Relaxed structures from a DFT study of these cases:
- bulk polar (Pca21) Hf0.5Zr0.5O2; ordered alloy, stress-free
- bulk bcc W; stress-free
- a shorted capacitor of polar (Pca21) Hf0.5Zr0.5O2 (001) between W(110) electrodes; 8 cation planes thick, ordered alloy, bcc W strained to fit the film, abrupt single-domain model

They can include metastable forms, forms that only their symmetry keeps from distorting, and reference structures, such as a clean host or a free molecule. Many lattices were held, and may come from another functional. Learned potentials proposed many of the starting structures, and made any amorphous part.

A periodic stack of film and electrode (21 Hf, 6 Nb, 99 O, 55 W and 21 Zr atoms), relaxed in r2SCAN+rVV10 with its third lattice vector free:
202
Lattice="5.2453 0 0 0.0046 15.1053 0 0.7784 3.0331 31.7894" pbc="T T T"
Hf 5.108 10.031 0.052
O 0.765 6.609 0.592
O 3.392 11.004 0.626
O 3.382 0.943 0.656
O 0.764 1.552 0.756
O 3.453 5.982 0.773
O 0.827 11.619 0.804
O 1.405 8.982 1.085
O 4.016 13.61 1.128
O 4.006 3.53 1.172
O 1.362 4.035 1.171
O 4.038 8.619 1.175
O 1.379 14.096 1.151
Hf 0.15 7.599 2.43
Zr 2.75 10.022 2.444
Zr 2.776 15.062 2.445
Hf 0.161 2.611 2.472
Zr 2.787 4.922 2.499
Hf 0.162 12.711 2.469
O 1.912 6.651 3.129
O 4.543 0.93 3.192
O 1.919 1.64 3.193
O 4.548 5.954 3.222
O 4.525 11.005 3.151
O 1.902 11.699 3.206
O 3.856 3.577 3.741
O 1.207 3.981 3.737
O 3.815 8.638 3.683
O 1.168 8.999 3.653
O 3.838 13.675 3.699
O 1.203 14.066 3.713
Zr 2.44 2.599 5.028
Hf 5.067 4.937 5.019
Zr 2.45 7.628 4.97
Hf 5.062 9.986 4.958
Zr 2.445 12.685 5.003
Hf 5.065 15.025 4.994
O 3.305 0.889 5.691
O 0.673 1.612 5.721
O 3.302 5.917 5.682
O 0.681 6.641 5.689
O 3.312 10.962 5.66
O 0.674 11.681 5.694
O 4.025 8.61 6.217
O 1.379 9.011 6.204
O 4.019 13.651 6.249
O 4.013 3.571 6.282
O 1.368 3.978 6.277
O 1.373 14.056 6.253
Hf 5.407 2.614 7.549
Zr 2.784 4.949 7.546
Hf 5.398 7.644 7.497
Zr 2.773 9.994 7.496
Hf 5.403 12.69 7.513
Zr 2.78 15.033 7.538
O 4.553 0.91 8.228
O 1.925 1.65 8.216
O 4.548 5.945 8.234
O 1.92 6.673 8.179
O 4.544 10.987 8.201
O 1.918 11.715 8.186
O 3.843 8.618 8.741
O 1.2 9.018 8.742
O 3.857 3.577 8.821
O 1.215 3.987 8.817
O 3.855 13.655 8.784
O 1.205 14.06 8.785
Zr 2.453 7.62 10.024
Hf 5.066 9.986 10.009
Zr 2.438 12.685 10.044
Zr 2.436 2.607 10.095
Hf 5.059 4.926 10.075
Hf 5.067 15.025 10.059
O 0.668 6.646 10.707
O 3.293 10.954 10.684
O 0.671 11.684 10.744
O 3.288 15.971 10.7
O 0.661 1.632 10.758
O 3.307 5.91 10.754
O 4.017 8.614 11.253
O 1.372 9.001 11.259
O 4.004 13.644 11.321
O 1.366 14.055 11.312
O 4.013 3.561 11.375
O 1.361 3.992 11.367
Hf 5.385 7.63 12.513
Zr 2.753 9.998 12.521
Hf 5.435 2.614 12.639
Zr 2.809 4.924 12.635
Hf 5.4 12.704 12.567
Zr 2.788 15.044 12.585
O 1.993 1.704 13.208
O 1.924 6.672 13.181
O 4.537 10.98 13.208
O 1.908 11.72 13.245
O 4.601 15.964 13.194
O 4.575 5.931 13.308
O 3.823 8.619 13.739
O 1.178 8.993 13.772
O 1.222 14.079 13.829
O 3.905 3.546 13.936
O 1.258 4.02 13.932
O 3.864 13.645 13.883
Zr 2.456 7.579 15.019
Hf 5.043 9.978 14.996
Zr 2.388 12.709 15.086
Hf 5.064 15.06 15.096
Zr 2.432 2.613 15.186
Hf 5.062 4.922 15.162
O 0.613 1.741 15.56
O 3.246 5.813 15.681
O 3.224 10.909 15.677
O 0.573 11.75 15.713
O 3.28 15.95 15.653
O 0.66 6.658 15.802
O 3.971 8.553 16.197
O 1.332 9.032 16.266
O 1.307 14.105 16.343
O 3.931 13.685 16.482
O 4.04 3.539 16.562
O 1.374 4.014 16.583
Nb 5.452 7.669 17.532
Nb 2.775 10.007 17.466
Nb 5.383 12.726 17.61
Nb 2.826 15.059 17.597
Nb 5.511 2.632 17.711
Nb 2.96 4.829 17.754
O 2.085 1.764 17.876
O 4.76 15.908 17.95
O 4.156 6.321 18.112
O 1.165 11.105 18.102
O 3.72 11.637 18.122
O 1.517 6.23 18.378
O 4.199 9.043 18.392
O 1.501 8.791 18.639
O 1.512 13.855 18.663
W 2.218 2.133 19.963
W 4.557 3.486 20.126
W 1.709 4.838 20.107
W 1.087 10.405 20.088
W 5.031 15.914 20.077
W 4.206 6.219 20.206
W 1.44 7.479 20.207
W 3.461 11.695 20.167
W 2.841 14.41 20.249
W 3.888 8.943 20.344
W 5.735 13.061 20.36
W 0.885 2.77 22.3
W 3.245 4.136 22.34
W 1.362 15.182 22.331
W 3.74 16.519 22.311
W 5.645 5.495 22.366
W 2.812 6.872 22.375
W 5.25 8.262 22.389
W 2.375 9.647 22.378
W 4.776 11.01 22.392
W 1.907 12.376 22.419
W 4.261 13.774 22.401
W 4.701 3.446 24.549
W 1.851 4.818 24.546
W 2.324 17.197 24.542
W 4.248 6.194 24.558
W 1.401 7.578 24.576
W 3.777 8.948 24.59
W 0.924 10.317 24.596
W 3.322 11.693 24.588
W 5.704 13.088 24.586
W 2.813 14.47 24.586
W 5.186 15.832 24.565
W 5.684 5.508 26.74
W 0.886 2.772 26.803
W 3.268 4.122 26.753
W 2.813 6.872 26.75
W 5.189 8.266 26.794
W 2.341 9.645 26.809
W 4.728 10.983 26.819
W 1.867 12.361 26.783
W 4.249 13.748 26.784
W 1.395 15.167 26.803
W 3.766 16.514 26.796
W 4.206 6.098 28.844
W 1.443 7.609 28.846
W 2.907 14.403 28.839
W 4.676 3.539 28.906
W 5.747 13.092 28.901
W 1.775 4.814 29.014
W 3.778 8.86 29.037
W 0.817 10.183 29.05
W 3.255 11.562 29.015
W 2.315 17.291 29.014
W 5.195 15.73 29.058
O 2.154 13.039 30.266
O 5.002 11.765 30.361
O 4.147 17.248 30.376
O 1.455 6.382 30.535
O 4.061 7.278 30.557
O 1.363 16.418 30.626
Zr 3.183 5.642 31.717
Hf 5.815 7.946 31.706
Zr 3.209 15.702 31.699
Hf 5.849 18.085 31.748
Zr 3.309 10.569 31.777

A periodic stack of film and electrode (21 Hf, 6 Nb, 99 O, 55 W and 21 Zr atoms), relaxed in r2SCAN+rVV10 with its third lattice vector free:
202
Lattice="5.2453 0 0 0.0046 15.1053 0 1.8143 -1.9403 31.9139" pbc="T T T"
Nb 2.613 2.533 0.031
Nb 2.553 12.606 0.05
Nb 5.236 9.859 0.152
O 0.646 1.296 0.626
O 3.244 5.996 0.599
O 0.672 6.552 0.551
O 3.288 0.905 0.689
O 3.508 11.066 0.773
O 0.926 11.459 0.764
O 4.1 3.476 1.107
O 1.569 3.666 1.115
O 4.178 13.616 1.069
O 1.518 8.872 1.236
O 4.222 8.681 1.286
O 1.648 13.74 1.306
Hf 0.19 2.494 2.404
Zr 2.867 4.849 2.427
Hf 0.267 7.543 2.483
Zr 2.847 9.873 2.523
Hf 0.23 12.58 2.485
Zr 2.861 14.915 2.533
O 1.947 1.507 3.132
O 4.602 5.836 3.122
O 4.599 0.821 3.189
O 1.975 6.528 3.151
O 4.63 10.888 3.23
O 1.963 11.569 3.237
O 1.263 3.874 3.642
O 3.912 3.467 3.671
O 3.926 8.487 3.747
O 3.924 13.522 3.701
O 1.265 13.948 3.742
O 1.284 8.891 3.761
Hf 5.131 -0.197 5.013
Zr 2.503 2.488 4.968
Hf 5.14 4.831 4.958
Zr 2.514 7.516 5.023
Hf 5.139 9.864 5.027
Zr 2.506 12.54 5.033
O 3.349 0.761 5.641
O 3.378 5.789 5.64
O 0.74 1.503 5.681
O 0.736 6.529 5.685
O 3.376 10.829 5.699
O 0.747 11.562 5.734
O 4.087 3.454 6.216
O 1.44 3.868 6.208
O 4.082 8.484 6.277
O 1.442 8.892 6.28
O 4.086 13.529 6.253
O 1.435 13.936 6.262
Zr 2.841 -0.192 7.531
Hf 5.47 2.507 7.505
Zr 2.851 4.843 7.509
Hf 5.479 7.535 7.54
Hf 5.471 12.568 7.542
Zr 2.854 9.87 7.56
O 4.624 0.791 8.185
O 1.994 1.542 8.164
O 4.624 5.82 8.195
O 2.004 6.57 8.178
O 4.625 10.854 8.232
O 1.999 11.606 8.194
O 3.924 3.464 8.759
O 1.278 3.882 8.756
O 3.933 8.489 8.806
O 1.285 8.907 8.813
O 3.922 13.536 8.782
O 1.282 13.947 8.785
Hf 5.125 -0.206 10.04
Zr 2.508 2.495 10.036
Hf 5.131 4.837 10.037
Zr 2.506 7.529 10.08
Hf 5.127 9.855 10.077
Zr 2.509 12.553 10.064
O 3.35 0.756 10.681
O 0.723 1.52 10.694
O 3.354 5.786 10.683
O 0.724 6.555 10.723
O 3.35 10.813 10.709
O 0.72 11.59 10.711
O 4.07 3.458 11.294
O 1.431 3.876 11.288
O 4.068 8.479 11.342
O 4.076 13.525 11.305
O 1.425 13.945 11.306
O 1.423 8.912 11.354
Hf 5.47 2.502 12.537
Zr 2.848 -0.203 12.565
Zr 2.849 4.852 12.57
Hf 5.487 7.54 12.6
Zr 2.864 9.88 12.614
Hf 5.474 12.559 12.565
O 4.635 0.773 13.2
O 1.996 1.546 13.171
O 4.663 5.778 13.186
O 2.034 6.609 13.191
O 4.671 10.806 13.201
O 2.03 11.649 13.161
O 3.939 3.437 13.837
O 1.293 3.872 13.812
O 3.933 13.512 13.828
O 1.283 13.958 13.835
O 3.964 8.467 13.879
O 1.317 8.929 13.917
Hf 5.118 4.796 15.049
Hf 5.094 -0.202 15.07
Zr 2.493 2.438 15.059
Zr 2.507 7.547 15.135
Hf 5.117 9.87 15.122
Zr 2.468 12.601 15.084
O 3.291 0.692 15.627
O 3.365 5.774 15.611
O 5.956 6.57 15.643
O 3.306 10.818 15.572
O 5.948 11.624 15.62
O 5.927 1.511 15.727
O 1.401 3.78 16.341
O 4 3.486 16.418
O 3.998 8.571 16.423
O 4.034 13.493 16.38
O 1.327 14.011 16.404
O 1.358 8.854 16.563
Hf 5.323 7.405 17.533
Hf 5.428 2.527 17.562
Zr 2.757 4.834 17.575
Zr 2.814 10.041 17.557
Hf 5.476 12.595 17.569
Zr 2.883 -0.368 17.656
O 4.802 10.717 17.93
O 2.183 11.972 17.883
O 6.068 5.572 18.005
O 3.399 6.714 18.031
O 4.175 1.082 18.087
O 1.538 1.161 18.473
W 6.03 5.265 20.005
W 4.957 10.706 19.991
W 2.192 12.205 19.976
W 4.123 1.207 20.141
W 1.38 2.564 20.139
W 3.265 6.714 20.05
W 1.588 -0.21 20.153
W 3.716 3.923 20.182
W 4.514 13.54 20.165
W 5.564 8.058 20.316
W 2.642 9.41 20.304
W 3.118 -0.887 22.312
W 5.53 0.505 22.331
W 2.673 1.863 22.335
W 5.082 3.25 22.334
W 2.215 4.623 22.32
W 3.624 11.49 22.312
W 6.002 12.83 22.295
W 4.595 5.968 22.353
W 1.73 7.307 22.361
W 4.103 8.722 22.371
W 6.487 10.145 22.352
W 1.722 -0.199 24.524
W 4.105 1.171 24.54
W 6.491 2.551 24.532
W 3.624 3.916 24.545
W 5.532 8.033 24.549
W 2.664 9.411 24.539
W 5.049 10.792 24.519
W 2.197 12.178 24.515
W 4.584 13.542 24.533
W 6.009 5.283 24.555
W 3.151 6.648 24.562
W 5.544 0.476 26.748
W 2.682 1.844 26.74
W 5.04 3.243 26.743
W 6.476 10.099 26.732
W 3.648 11.482 26.719
W 6.01 12.865 26.704
W 3.172 -0.896 26.768
W 2.164 4.575 26.78
W 4.582 5.96 26.761
W 1.669 7.335 26.769
W 4.09 8.711 26.759
W 3.064 6.605 28.826
W 5.024 10.851 28.811
W 1.796 -0.392 28.93
W 4.156 1.181 28.891
W 6.453 2.494 28.862
W 2.644 9.445 28.859
W 2.253 12.104 28.888
W 3.547 3.983 28.985
W 5.555 8.019 29.018
W 4.762 -1.568 29.059
W 5.882 5.227 29.132
O 2.853 2.425 30.241
O 4.211 9.558 30.232
O 3.536 -0.217 30.279
O 6.716 8.963 30.43
O 5.41 1.758 30.617
O 5.611 6.736 30.703
O 5.052 12.086 30.667
O 2.96 6.976 30.792
O 2.611 11.697 30.871
Nb 6.594 3.496 31.346
Nb 4.128 5.436 31.393
Nb 6.733 13.133 31.534
